Relaxed structures from a DFT study of the reaction MoO2Cl2 → MoO2Cl* + Cl* (dissociative adsorption) on bare Nb(110)

They can include metastable forms and reference structures, such as a clean host or a free molecule. Learned potentials proposed many of the starting structures, and made any amorphous part.

A slab (Cl2MoNb64O2), relaxed in r2SCAN+rVV10 with the first 32 atoms held:
69
Lattice="11.4108 0 0 -3.8036 10.7582 0 0 0 27.5" pbc="T T F"
Nb 0.951 1.345 6
Nb 3.804 1.345 6
Nb 6.656 1.345 6
Nb 9.509 1.345 6
Nb 0 4.034 6
Nb 2.853 4.034 6
Nb 5.705 4.034 6
Nb 8.558 4.034 6
Nb -0.951 6.724 6
Nb 1.902 6.724 6
Nb 4.755 6.724 6
Nb 7.607 6.724 6
Nb -1.902 9.413 6
Nb 0.951 9.413 6
Nb 3.804 9.413 6
Nb 6.656 9.413 6
Nb 0 0 8.329
Nb 2.853 0 8.329
Nb 5.705 0 8.329
Nb 8.558 0 8.329
Nb -0.951 2.69 8.329
Nb 1.902 2.69 8.329
Nb 4.755 2.69 8.329
Nb 7.607 2.69 8.329
Nb -1.902 5.379 8.329
Nb 0.951 5.379 8.329
Nb 3.804 5.379 8.329
Nb 6.656 5.379 8.329
Nb -2.853 8.069 8.329
Nb 0 8.069 8.329
Nb 2.853 8.069 8.329
Nb 5.705 8.069 8.329
Nb 3.788 1.323 10.589
Nb 6.693 1.343 10.64
Nb 2.839 4.068 10.64
Nb 5.725 4.062 10.6
Nb -0.96 6.719 10.643
Nb 7.611 6.73 10.62
Nb 6.654 9.404 10.643
Nb 0.927 1.353 10.698
Nb 9.519 1.355 10.688
Nb -0.016 4.043 10.678
Nb 8.55 4.031 10.67
Nb 1.908 6.736 10.688
Nb 4.754 6.715 10.67
Nb -1.905 9.409 10.678
Nb 0.967 9.393 10.698
Nb 3.817 9.401 10.677
Nb 4.789 2.738 12.74
Nb 6.668 5.394 12.841
Nb 9.465 5.372 12.889
Nb 0.843 5.476 12.903
Nb 5.713 8.024 12.89
Nb 8.541 8.048 12.867
Nb -0.957 10.748 12.945
Nb 4.882 10.69 12.903
Nb 5.825 0.025 12.996
Nb 11.381 0.021 12.967
Nb 1.886 2.81 12.996
Nb 10.365 2.758 12.962
Nb 0.03 8.047 12.966
Nb 2.951 8.002 12.962
Nb 7.536 2.619 13.051
Nb 3.761 5.288 13.051
O 5.973 1.731 14.284
O 3.445 3.519 14.284
Mo 3.91 1.494 14.673
Cl 1.38 1.135 14.989
Cl 0.61 9.748 14.989

A slab (Cl2MoNb64O2), relaxed in r2SCAN+rVV10 with the first 32 atoms held:
69
Lattice="11.4108 0 0 -3.8036 10.7582 0 0 0 27.5" pbc="T T F"
Nb 0.951 1.345 6
Nb 3.804 1.345 6
Nb 6.656 1.345 6
Nb 9.509 1.345 6
Nb 0 4.034 6
Nb 2.853 4.034 6
Nb 5.705 4.034 6
Nb 8.558 4.034 6
Nb -0.951 6.724 6
Nb 1.902 6.724 6
Nb 4.755 6.724 6
Nb 7.607 6.724 6
Nb -1.902 9.413 6
Nb 0.951 9.413 6
Nb 3.804 9.413 6
Nb 6.656 9.413 6
Nb 0 0 8.329
Nb 2.853 0 8.329
Nb 5.705 0 8.329
Nb 8.558 0 8.329
Nb -0.951 2.69 8.329
Nb 1.902 2.69 8.329
Nb 4.755 2.69 8.329
Nb 7.607 2.69 8.329
Nb -1.902 5.379 8.329
Nb 0.951 5.379 8.329
Nb 3.804 5.379 8.329
Nb 6.656 5.379 8.329
Nb -2.853 8.069 8.329
Nb 0 8.069 8.329
Nb 2.853 8.069 8.329
Nb 5.705 8.069 8.329
Nb 3.77 1.308 10.643
Nb 2.825 4.003 10.621
Nb 5.737 4.037 10.594
Nb 4.79 6.771 10.595
Nb -1.93 9.417 10.641
Nb 0.953 1.342 10.699
Nb 6.703 1.307 10.662
Nb 9.533 1.336 10.658
Nb -0.015 4.046 10.692
Nb 8.58 4.013 10.71
Nb -0.979 6.723 10.668
Nb 7.616 6.72 10.685
Nb 1.855 6.764 10.686
Nb 0.919 9.437 10.652
Nb 3.822 9.414 10.657
Nb 6.678 9.401 10.685
Nb 4.805 2.606 12.797
Nb 3.687 5.508 12.78
Nb -0.918 2.668 12.879
Nb -0.134 8.145 12.92
Nb 8.504 8.075 12.905
Nb 2.711 8.247 12.894
Nb 1.994 10.633 12.92
Nb -3.764 10.724 12.904
Nb 4.826 10.72 12.919
Nb 2.817 0.012 13.015
Nb 7.704 2.559 13.034
Nb 6.647 5.189 13.005
Nb -1.893 5.377 12.954
Nb 0.838 5.462 13.005
Nb 5.672 7.865 13.037
Nb 1.99 2.815 13.072
O 2.412 4.555 14.219
O 5.15 6.143 14.21
Mo 4.48 4.121 14.683
Cl 3.517 1.723 15.031
Cl 6.92 3.853 15.268

A slab (Cl2MoNb64O2), relaxed in r2SCAN+rVV10 with the first 32 atoms held:
69
Lattice="11.4108 0 0 -3.8036 10.7582 0 0 0 27.5" pbc="T T F"
Nb 0.951 1.345 6
Nb 3.804 1.345 6
Nb 6.656 1.345 6
Nb 9.509 1.345 6
Nb 0 4.034 6
Nb 2.853 4.034 6
Nb 5.705 4.034 6
Nb 8.558 4.034 6
Nb -0.951 6.724 6
Nb 1.902 6.724 6
Nb 4.755 6.724 6
Nb 7.607 6.724 6
Nb -1.902 9.413 6
Nb 0.951 9.413 6
Nb 3.804 9.413 6
Nb 6.656 9.413 6
Nb 0 0 8.329
Nb 2.853 0 8.329
Nb 5.705 0 8.329
Nb 8.558 0 8.329
Nb -0.951 2.69 8.329
Nb 1.902 2.69 8.329
Nb 4.755 2.69 8.329
Nb 7.607 2.69 8.329
Nb -1.902 5.379 8.329
Nb 0.951 5.379 8.329
Nb 3.804 5.379 8.329
Nb 6.656 5.379 8.329
Nb -2.853 8.069 8.329
Nb 0 8.069 8.329
Nb 2.853 8.069 8.329
Nb 5.705 8.069 8.329
Nb 3.784 1.321 10.637
Nb 5.733 4.083 10.622
Nb 7.61 6.727 10.648
Nb 0.943 9.408 10.639
Nb 6.674 9.389 10.63
Nb 0.937 1.33 10.655
Nb 6.69 1.327 10.692
Nb 9.526 1.326 10.658
Nb -0.039 4.047 10.689
Nb 2.825 4.056 10.653
Nb 8.562 4.055 10.655
Nb -0.959 6.731 10.669
Nb 1.869 6.744 10.685
Nb 4.739 6.72 10.679
Nb -1.896 9.413 10.662
Nb 3.805 9.399 10.665
Nb 4.901 2.703 12.824
Nb 10.345 2.723 12.924
Nb 5.712 8.03 12.852
Nb 2.775 8.102 12.902
Nb 8.542 8.052 12.903
Nb -0.078 8.154 12.926
Nb -3.757 10.743 12.9
Nb 4.89 10.658 12.905
Nb 2.933 0.048 12.987
Nb 7.827 2.633 12.964
Nb 1.819 2.739 12.955
Nb 6.588 5.337 13.026
Nb 0.811 5.444 13.007
Nb 3.665 5.358 12.99
Nb 9.429 5.438 12.953
Nb 1.962 10.672 12.959
O 2.191 4.438 14.284
O 5.154 4.499 14.267
Mo 3.666 3.099 14.785
Cl 6.162 1.672 14.91
Cl 2.029 1.257 15.189

A slab (Cl2MoNb64O2), relaxed in r2SCAN+rVV10 with the first 32 atoms held:
69
Lattice="11.4108 0 0 -3.8036 10.7582 0 0 0 27.5" pbc="T T F"
Nb 0.951 1.345 6
Nb 3.804 1.345 6
Nb 6.656 1.345 6
Nb 9.509 1.345 6
Nb 0 4.034 6
Nb 2.853 4.034 6
Nb 5.705 4.034 6
Nb 8.558 4.034 6
Nb -0.951 6.724 6
Nb 1.902 6.724 6
Nb 4.754 6.724 6
Nb 7.607 6.724 6
Nb -1.902 9.413 6
Nb 0.951 9.413 6
Nb 3.804 9.413 6
Nb 6.656 9.413 6
Nb 0 0 8.329
Nb 2.853 0 8.329
Nb 5.705 0 8.329
Nb 8.558 0 8.329
Nb -0.951 2.69 8.329
Nb 1.902 2.69 8.329
Nb 4.754 2.69 8.329
Nb 7.607 2.69 8.329
Nb -1.902 5.379 8.329
Nb 0.951 5.379 8.329
Nb 3.804 5.379 8.329
Nb 6.656 5.379 8.329
Nb -2.853 8.069 8.329
Nb 0 8.069 8.329
Nb 2.853 8.069 8.329
Nb 5.705 8.069 8.329
Nb 3.777 1.364 10.607
Nb 5.712 4.05 10.64
Nb 4.764 6.719 10.633
Nb 7.626 6.711 10.614
Nb -1.913 9.403 10.639
Nb 6.664 9.406 10.633
Nb 0.907 1.367 10.671
Nb 6.668 1.351 10.666
Nb 9.502 1.352 10.681
Nb -0.004 4.037 10.686
Nb 8.561 4.03 10.673
Nb 2.816 4.068 10.674
Nb -0.946 6.724 10.672
Nb 1.892 6.728 10.681
Nb 0.949 9.4 10.666
Nb 3.823 9.4 10.674
Nb 2.763 0.009 12.847
Nb 4.716 2.772 12.849
Nb 6.697 5.388 12.85
Nb 8.562 8.029 12.849
Nb 10.372 2.75 12.945
Nb 0.861 5.441 12.944
Nb 9.505 5.381 12.891
Nb 2.976 7.952 12.913
Nb 5.763 8.028 12.886
Nb 4.906 10.68 12.913
Nb 11.338 0.024 12.962
Nb 7.498 2.586 13.028
Nb 3.754 5.44 12.962
Nb 0.06 8.207 13.028
Nb 1.959 10.717 12.975
Nb 1.817 2.75 13.085
O 6.008 1.678 14.253
O 0.421 9.913 14.252
Mo 3.968 1.229 14.682
Cl 1.461 0.948 15.013
Cl 3.397 3.685 15.015

A slab (Cl2MoNb64O2), relaxed in r2SCAN+rVV10 with the first 32 atoms held:
69
Lattice="11.4108 0 0 -3.8036 10.7582 0 0 0 27.5" pbc="T T F"
Nb 0.951 1.345 6
Nb 3.804 1.345 6
Nb 6.656 1.345 6
Nb 9.509 1.345 6
Nb 0 4.034 6
Nb 2.853 4.034 6
Nb 5.705 4.034 6
Nb 8.558 4.034 6
Nb -0.951 6.724 6
Nb 1.902 6.724 6
Nb 4.755 6.724 6
Nb 7.607 6.724 6
Nb -1.902 9.413 6
Nb 0.951 9.413 6
Nb 3.804 9.413 6
Nb 6.656 9.413 6
Nb 0 0 8.329
Nb 2.853 0 8.329
Nb 5.705 0 8.329
Nb 8.558 0 8.329
Nb -0.951 2.69 8.329
Nb 1.902 2.69 8.329
Nb 4.755 2.69 8.329
Nb 7.607 2.69 8.329
Nb -1.902 5.379 8.329
Nb 0.951 5.379 8.329
Nb 3.804 5.379 8.329
Nb 6.656 5.379 8.329
Nb -2.853 8.069 8.329
Nb 0 8.069 8.329
Nb 2.853 8.069 8.329
Nb 5.705 8.069 8.329
Nb 0.947 1.336 10.644
Nb 3.76 1.371 10.647
Nb 6.638 1.361 10.589
Nb -0.945 6.72 10.619
Nb 7.617 6.71 10.633
Nb -1.889 9.405 10.63
Nb 0.934 9.405 10.641
Nb 9.537 1.347 10.657
Nb -0.001 4.037 10.69
Nb 8.568 4.043 10.655
Nb 2.841 4.05 10.729
Nb 5.665 4.063 10.689
Nb 1.887 6.733 10.679
Nb 4.753 6.731 10.662
Nb 3.815 9.393 10.654
Nb 6.685 9.392 10.676
Nb 5.63 0.027 12.811
Nb 7.569 2.724 12.845
Nb 2.807 0.04 12.938
Nb -1.873 5.398 12.867
Nb 0.887 5.45 12.929
Nb 5.831 7.93 12.921
Nb -2.805 8.025 12.905
Nb -0.034 8.062 12.899
Nb -3.613 10.687 12.899
Nb 10.361 2.57 13.006
Nb 1.858 2.672 13.003
Nb 4.715 2.675 13.031
Nb 6.611 5.441 12.976
Nb 3.764 5.494 13.012
Nb 2.903 8.192 13.003
Nb 4.833 10.695 12.978
O 8.922 1.667 14.228
O 3.284 9.868 14.23
Mo 6.833 1.158 14.662
Cl 2.37 4.37 14.848
Cl 6.223 3.583 15.002

A slab (Cl2MoNb64O2), relaxed in r2SCAN+rVV10 with the first 32 atoms held:
69
Lattice="11.4108 0 0 -3.8036 10.7582 0 0 0 27.5" pbc="T T F"
Nb 0.951 1.345 6
Nb 3.804 1.345 6
Nb 6.656 1.345 6
Nb 9.509 1.345 6
Nb 0 4.034 6
Nb 2.853 4.034 6
Nb 5.705 4.034 6
Nb 8.558 4.034 6
Nb -0.951 6.724 6
Nb 1.902 6.724 6
Nb 4.755 6.724 6
Nb 7.607 6.724 6
Nb -1.902 9.413 6
Nb 0.951 9.413 6
Nb 3.804 9.413 6
Nb 6.656 9.413 6
Nb 0 0 8.329
Nb 2.853 0 8.329
Nb 5.705 0 8.329
Nb 8.558 0 8.329
Nb -0.951 2.69 8.329
Nb 1.902 2.69 8.329
Nb 4.755 2.69 8.329
Nb 7.607 2.69 8.329
Nb -1.902 5.379 8.329
Nb 0.951 5.379 8.329
Nb 3.804 5.379 8.329
Nb 6.656 5.379 8.329
Nb -2.853 8.069 8.329
Nb 0 8.069 8.329
Nb 2.853 8.069 8.329
Nb 5.705 8.069 8.329
Nb 6.632 1.362 10.579
Nb -0.944 6.719 10.628
Nb 7.621 6.702 10.63
Nb -1.877 9.408 10.63
Nb 9.529 1.346 10.658
Nb 0.942 1.353 10.653
Nb 3.755 1.385 10.673
Nb -0.015 4.043 10.695
Nb 5.651 4.067 10.673
Nb 8.561 4.055 10.652
Nb 1.888 6.734 10.695
Nb 4.744 6.729 10.653
Nb 0.932 9.404 10.651
Nb 3.809 9.394 10.658
Nb 6.702 9.381 10.666
Nb 2.833 4.048 10.756
Nb 5.638 0.076 12.815
Nb 7.512 2.727 12.815
Nb 2.799 0.044 12.903
Nb 6.596 5.415 12.903
Nb 9.499 5.385 12.907
Nb 0.829 5.465 12.926
Nb 5.841 7.915 12.888
Nb -2.777 8.015 12.902
Nb -0.009 8.076 12.908
Nb -3.613 10.681 12.888
Nb 4.891 10.661 12.944
Nb 10.315 2.553 13.017
Nb 1.806 2.7 13.033
Nb 3.761 5.466 13.033
Nb 2.932 8.25 13.017
Nb 4.683 2.74 13.175
O 8.797 1.595 14.2
O 3.331 10.001 14.2
Mo 6.721 1.299 14.71
Cl 2.245 4.464 14.856
Cl 4.991 2.522 15.741

A slab (Cl2MoNb64O2), relaxed in r2SCAN+rVV10 with the first 32 atoms held:
69
Lattice="11.4108 0 0 -3.8036 10.7582 0 0 0 27.5" pbc="T T F"
Nb 0.951 1.345 6
Nb 3.804 1.345 6
Nb 6.656 1.345 6
Nb 9.509 1.345 6
Nb 0 4.034 6
Nb 2.853 4.034 6
Nb 5.705 4.034 6
Nb 8.558 4.034 6
Nb -0.951 6.724 6
Nb 1.902 6.724 6
Nb 4.754 6.724 6
Nb 7.607 6.724 6
Nb -1.902 9.413 6
Nb 0.951 9.413 6
Nb 3.804 9.413 6
Nb 6.656 9.413 6
Nb 0 0 8.329
Nb 2.853 0 8.329
Nb 5.705 0 8.329
Nb 8.558 0 8.329
Nb -0.951 2.69 8.329
Nb 1.902 2.69 8.329
Nb 4.754 2.69 8.329
Nb 7.607 2.69 8.329
Nb -1.902 5.379 8.329
Nb 0.951 5.379 8.329
Nb 3.804 5.379 8.329
Nb 6.656 5.379 8.329
Nb -2.853 8.069 8.329
Nb 0 8.069 8.329
Nb 2.853 8.069 8.329
Nb 5.705 8.069 8.329
Nb 0.996 1.34 10.636
Nb 3.805 1.341 10.647
Nb 9.499 1.328 10.572
Nb 0.021 4.059 10.618
Nb 1.895 6.731 10.626
Nb 0.958 9.408 10.64
Nb 6.625 1.356 10.677
Nb 2.848 4.04 10.688
Nb 5.678 4.053 10.716
Nb 8.528 4.062 10.668
Nb -0.947 6.708 10.658
Nb 4.73 6.724 10.659
Nb 7.622 6.743 10.66
Nb -1.88 9.391 10.673
Nb 3.797 9.409 10.682
Nb 6.679 9.388 10.688
Nb -0.924 2.715 12.744
Nb 5.68 0.041 12.931
Nb 8.555 0.048 12.911
Nb 0.944 5.398 12.866
Nb 3.705 5.424 12.935
Nb 0.001 8.017 12.901
Nb 2.796 8.065 12.896
Nb 5.734 8.054 12.94
Nb -0.807 10.687 12.893
Nb 1.833 2.605 13.038
Nb 4.687 2.666 13.008
Nb 7.602 2.741 12.971
Nb 6.588 5.548 12.972
Nb -2.747 7.99 12.963
Nb -3.65 10.756 12.989
Nb 9.462 5.302 13.055
O 0.327 1.7 14.25
O 9.103 3.505 14.259
Mo 9.588 1.502 14.663
Cl 5.325 4.329 14.824
Cl 6.291 9.769 14.962

A slab (Cl2MoNb64O2), relaxed in r2SCAN+rVV10 with the first 32 atoms held:
69
Lattice="11.4108 0 0 -3.8036 10.7582 0 0 0 22.5" pbc="T T F"
Nb 0.951 1.345 6
Nb 3.804 1.345 6
Nb 6.656 1.345 6
Nb 9.509 1.345 6
Nb 0 4.034 6
Nb 2.853 4.034 6
Nb 5.705 4.034 6
Nb 8.558 4.034 6
Nb -0.951 6.724 6
Nb 1.902 6.724 6
Nb 4.755 6.724 6
Nb 7.607 6.724 6
Nb -1.902 9.413 6
Nb 0.951 9.413 6
Nb 3.804 9.413 6
Nb 6.656 9.413 6
Nb 0 0 8.329
Nb 2.853 0 8.329
Nb 5.705 0 8.329
Nb 8.558 0 8.329
Nb -0.951 2.69 8.329
Nb 1.902 2.69 8.329
Nb 4.755 2.69 8.329
Nb 7.607 2.69 8.329
Nb -1.902 5.379 8.329
Nb 0.951 5.379 8.329
Nb 3.804 5.379 8.329
Nb 6.656 5.379 8.329
Nb -2.853 8.069 8.329
Nb 0 8.069 8.329
Nb 2.853 8.069 8.329
Nb 5.705 8.069 8.329
Nb 3.788 1.323 10.589
Nb 6.693 1.343 10.64
Nb 2.839 4.068 10.64
Nb 5.725 4.062 10.6
Nb -0.96 6.719 10.643
Nb 7.612 6.73 10.62
Nb 6.654 9.404 10.643
Nb 0.927 1.353 10.698
Nb 9.519 1.355 10.688
Nb -0.016 4.043 10.678
Nb 8.55 4.031 10.67
Nb 1.908 6.736 10.688
Nb 4.754 6.715 10.67
Nb -1.905 9.409 10.678
Nb 0.967 9.393 10.698
Nb 3.817 9.401 10.677
Nb 4.789 2.738 12.74
Nb 6.668 5.394 12.841
Nb 9.465 5.372 12.889
Nb 0.843 5.476 12.903
Nb 5.713 8.024 12.89
Nb 8.541 8.048 12.867
Nb -0.957 10.748 12.945
Nb 4.882 10.69 12.903
Nb 5.825 0.025 12.996
Nb 11.381 0.021 12.967
Nb 1.886 2.81 12.995
Nb 10.365 2.758 12.962
Nb 0.03 8.047 12.966
Nb 2.951 8.002 12.962
Nb 7.536 2.619 13.051
Nb 3.761 5.288 13.051
O 5.973 1.731 14.284
O 3.445 3.519 14.284
Mo 3.91 1.494 14.673
Cl 1.38 1.135 14.989
Cl 0.61 9.748 14.989

A slab (Cl2MoNb64O2), relaxed in r2SCAN+rVV10 with the first 32 atoms held:
69
Lattice="11.4108 0 0 -3.8036 10.7582 0 0 0 22.5" pbc="T T F"
Nb 0.951 1.345 6
Nb 3.804 1.345 6
Nb 6.656 1.345 6
Nb 9.509 1.345 6
Nb 0 4.034 6
Nb 2.853 4.034 6
Nb 5.705 4.034 6
Nb 8.558 4.034 6
Nb -0.951 6.724 6
Nb 1.902 6.724 6
Nb 4.755 6.724 6
Nb 7.607 6.724 6
Nb -1.902 9.413 6
Nb 0.951 9.413 6
Nb 3.804 9.413 6
Nb 6.656 9.413 6
Nb 0 0 8.329
Nb 2.853 0 8.329
Nb 5.705 0 8.329
Nb 8.558 0 8.329
Nb -0.951 2.69 8.329
Nb 1.902 2.69 8.329
Nb 4.755 2.69 8.329
Nb 7.607 2.69 8.329
Nb -1.902 5.379 8.329
Nb 0.951 5.379 8.329
Nb 3.804 5.379 8.329
Nb 6.656 5.379 8.329
Nb -2.853 8.069 8.329
Nb 0 8.069 8.329
Nb 2.853 8.069 8.329
Nb 5.705 8.069 8.329
Nb 3.77 1.308 10.643
Nb 2.825 4.003 10.621
Nb 5.737 4.037 10.594
Nb 4.79 6.771 10.595
Nb -1.93 9.417 10.641
Nb 0.953 1.342 10.699
Nb 6.703 1.307 10.662
Nb 9.533 1.336 10.658
Nb -0.015 4.046 10.692
Nb 8.58 4.013 10.71
Nb -0.979 6.723 10.668
Nb 7.616 6.72 10.685
Nb 1.855 6.764 10.686
Nb 0.919 9.437 10.652
Nb 3.822 9.414 10.657
Nb 6.678 9.401 10.685
Nb 4.805 2.606 12.798
Nb 3.687 5.508 12.78
Nb -0.918 2.668 12.879
Nb -0.134 8.145 12.92
Nb 8.504 8.075 12.905
Nb 2.711 8.247 12.894
Nb 1.994 10.633 12.92
Nb -3.764 10.724 12.904
Nb 4.826 10.72 12.919
Nb 2.817 0.012 13.015
Nb 7.704 2.558 13.034
Nb 6.647 5.189 13.005
Nb -1.893 5.377 12.954
Nb 0.838 5.462 13.005
Nb 5.672 7.865 13.037
Nb 1.99 2.815 13.071
O 2.412 4.555 14.219
O 5.149 6.143 14.21
Mo 4.479 4.121 14.683
Cl 3.517 1.723 15.031
Cl 6.92 3.853 15.269

A slab (Cl2MoNb64O2), relaxed in r2SCAN+rVV10 with the first 32 atoms held:
69
Lattice="11.4108 0 0 -3.8036 10.7582 0 0 0 22.5" pbc="T T F"
Nb 0.951 1.345 6
Nb 3.804 1.345 6
Nb 6.656 1.345 6
Nb 9.509 1.345 6
Nb 0 4.034 6
Nb 2.853 4.034 6
Nb 5.705 4.034 6
Nb 8.558 4.034 6
Nb -0.951 6.724 6
Nb 1.902 6.724 6
Nb 4.755 6.724 6
Nb 7.607 6.724 6
Nb -1.902 9.413 6
Nb 0.951 9.413 6
Nb 3.804 9.413 6
Nb 6.656 9.413 6
Nb 0 0 8.329
Nb 2.853 0 8.329
Nb 5.705 0 8.329
Nb 8.558 0 8.329
Nb -0.951 2.69 8.329
Nb 1.902 2.69 8.329
Nb 4.755 2.69 8.329
Nb 7.607 2.69 8.329
Nb -1.902 5.379 8.329
Nb 0.951 5.379 8.329
Nb 3.804 5.379 8.329
Nb 6.656 5.379 8.329
Nb -2.853 8.069 8.329
Nb 0 8.069 8.329
Nb 2.853 8.069 8.329
Nb 5.705 8.069 8.329
Nb 3.784 1.321 10.637
Nb 5.733 4.083 10.622
Nb 7.61 6.727 10.648
Nb 0.943 9.408 10.639
Nb 6.674 9.389 10.63
Nb 0.937 1.331 10.655
Nb 6.69 1.327 10.692
Nb 9.526 1.326 10.658
Nb -0.039 4.047 10.689
Nb 2.825 4.056 10.653
Nb 8.562 4.055 10.655
Nb -0.959 6.732 10.669
Nb 1.869 6.744 10.685
Nb 4.739 6.72 10.679
Nb -1.896 9.413 10.662
Nb 3.805 9.399 10.665
Nb 4.901 2.703 12.824
Nb 10.345 2.723 12.924
Nb 5.712 8.03 12.852
Nb 2.775 8.102 12.902
Nb 8.542 8.052 12.903
Nb -0.078 8.154 12.926
Nb -3.757 10.743 12.9
Nb 4.89 10.658 12.905
Nb 2.933 0.048 12.988
Nb 7.827 2.633 12.964
Nb 1.819 2.739 12.955
Nb 6.588 5.337 13.026
Nb 0.811 5.444 13.007
Nb 3.665 5.358 12.99
Nb 9.429 5.438 12.952
Nb 1.962 10.672 12.959
O 2.191 4.438 14.284
O 5.154 4.499 14.267
Mo 3.666 3.1 14.785
Cl 6.162 1.672 14.91
Cl 2.029 1.257 15.189

A slab (Cl2MoNb64O2), relaxed in r2SCAN+rVV10 with the first 32 atoms held:
69
Lattice="11.4108 0 0 -3.8036 10.7582 0 0 0 22.5" pbc="T T F"
Nb 0.951 1.345 6
Nb 3.804 1.345 6
Nb 6.656 1.345 6
Nb 9.509 1.345 6
Nb 0 4.034 6
Nb 2.853 4.034 6
Nb 5.705 4.034 6
Nb 8.558 4.034 6
Nb -0.951 6.724 6
Nb 1.902 6.724 6
Nb 4.754 6.724 6
Nb 7.607 6.724 6
Nb -1.902 9.413 6
Nb 0.951 9.413 6
Nb 3.804 9.413 6
Nb 6.656 9.413 6
Nb 0 0 8.329
Nb 2.853 0 8.329
Nb 5.705 0 8.329
Nb 8.558 0 8.329
Nb -0.951 2.69 8.329
Nb 1.902 2.69 8.329
Nb 4.754 2.69 8.329
Nb 7.607 2.69 8.329
Nb -1.902 5.379 8.329
Nb 0.951 5.379 8.329
Nb 3.804 5.379 8.329
Nb 6.656 5.379 8.329
Nb -2.853 8.069 8.329
Nb 0 8.069 8.329
Nb 2.853 8.069 8.329
Nb 5.705 8.069 8.329
Nb 3.777 1.364 10.607
Nb 5.712 4.05 10.64
Nb 4.764 6.719 10.633
Nb 7.626 6.711 10.614
Nb -1.913 9.403 10.639
Nb 6.664 9.406 10.633
Nb 0.907 1.367 10.671
Nb 6.668 1.351 10.666
Nb 9.502 1.352 10.681
Nb -0.005 4.037 10.686
Nb 8.561 4.03 10.674
Nb 2.816 4.068 10.674
Nb -0.946 6.724 10.672
Nb 1.892 6.728 10.681
Nb 0.949 9.4 10.666
Nb 3.822 9.4 10.674
Nb 2.763 0.009 12.848
Nb 4.716 2.772 12.849
Nb 6.697 5.388 12.85
Nb 8.562 8.029 12.849
Nb 10.372 2.75 12.945
Nb 0.861 5.441 12.944
Nb 9.505 5.381 12.891
Nb 2.976 7.952 12.913
Nb 5.763 8.028 12.886
Nb 4.906 10.68 12.913
Nb 11.338 0.024 12.962
Nb 7.498 2.586 13.028
Nb 3.754 5.44 12.963
Nb 0.06 8.207 13.028
Nb 1.959 10.717 12.975
Nb 1.817 2.75 13.085
O 6.008 1.678 14.253
O 0.421 9.914 14.252
Mo 3.968 1.229 14.682
Cl 1.461 0.948 15.013
Cl 3.397 3.686 15.015

A slab (Cl2MoNb64O2), relaxed in r2SCAN+rVV10 with the first 32 atoms held:
69
Lattice="11.4108 0 0 -3.8036 10.7582 0 0 0 22.5" pbc="T T F"
Nb 0.951 1.345 6
Nb 3.804 1.345 6
Nb 6.656 1.345 6
Nb 9.509 1.345 6
Nb 0 4.034 6
Nb 2.853 4.034 6
Nb 5.705 4.034 6
Nb 8.558 4.034 6
Nb -0.951 6.724 6
Nb 1.902 6.724 6
Nb 4.755 6.724 6
Nb 7.607 6.724 6
Nb -1.902 9.413 6
Nb 0.951 9.413 6
Nb 3.804 9.413 6
Nb 6.656 9.413 6
Nb 0 0 8.329
Nb 2.853 0 8.329
Nb 5.705 0 8.329
Nb 8.558 0 8.329
Nb -0.951 2.69 8.329
Nb 1.902 2.69 8.329
Nb 4.755 2.69 8.329
Nb 7.607 2.69 8.329
Nb -1.902 5.379 8.329
Nb 0.951 5.379 8.329
Nb 3.804 5.379 8.329
Nb 6.656 5.379 8.329
Nb -2.853 8.069 8.329
Nb 0 8.069 8.329
Nb 2.853 8.069 8.329
Nb 5.705 8.069 8.329
Nb 0.947 1.336 10.644
Nb 3.76 1.371 10.647
Nb 6.638 1.361 10.589
Nb -0.945 6.72 10.619
Nb 7.617 6.71 10.633
Nb -1.889 9.405 10.63
Nb 0.934 9.405 10.641
Nb 9.537 1.347 10.657
Nb -0.001 4.037 10.69
Nb 8.568 4.043 10.655
Nb 2.841 4.05 10.729
Nb 5.665 4.063 10.689
Nb 1.887 6.733 10.679
Nb 4.753 6.731 10.662
Nb 3.815 9.393 10.654
Nb 6.685 9.392 10.676
Nb 5.63 0.027 12.811
Nb 7.569 2.724 12.845
Nb 2.807 0.04 12.938
Nb -1.873 5.398 12.867
Nb 0.887 5.45 12.929
Nb 5.831 7.93 12.921
Nb -2.805 8.025 12.905
Nb -0.034 8.062 12.899
Nb -3.613 10.687 12.899
Nb 10.36 2.57 13.006
Nb 1.858 2.672 13.003
Nb 4.715 2.675 13.031
Nb 6.611 5.441 12.976
Nb 3.764 5.494 13.012
Nb 2.903 8.192 13.003
Nb 4.833 10.695 12.978
O 8.922 1.667 14.228
O 3.284 9.868 14.23
Mo 6.833 1.158 14.662
Cl 2.37 4.37 14.848
Cl 6.223 3.583 15.002
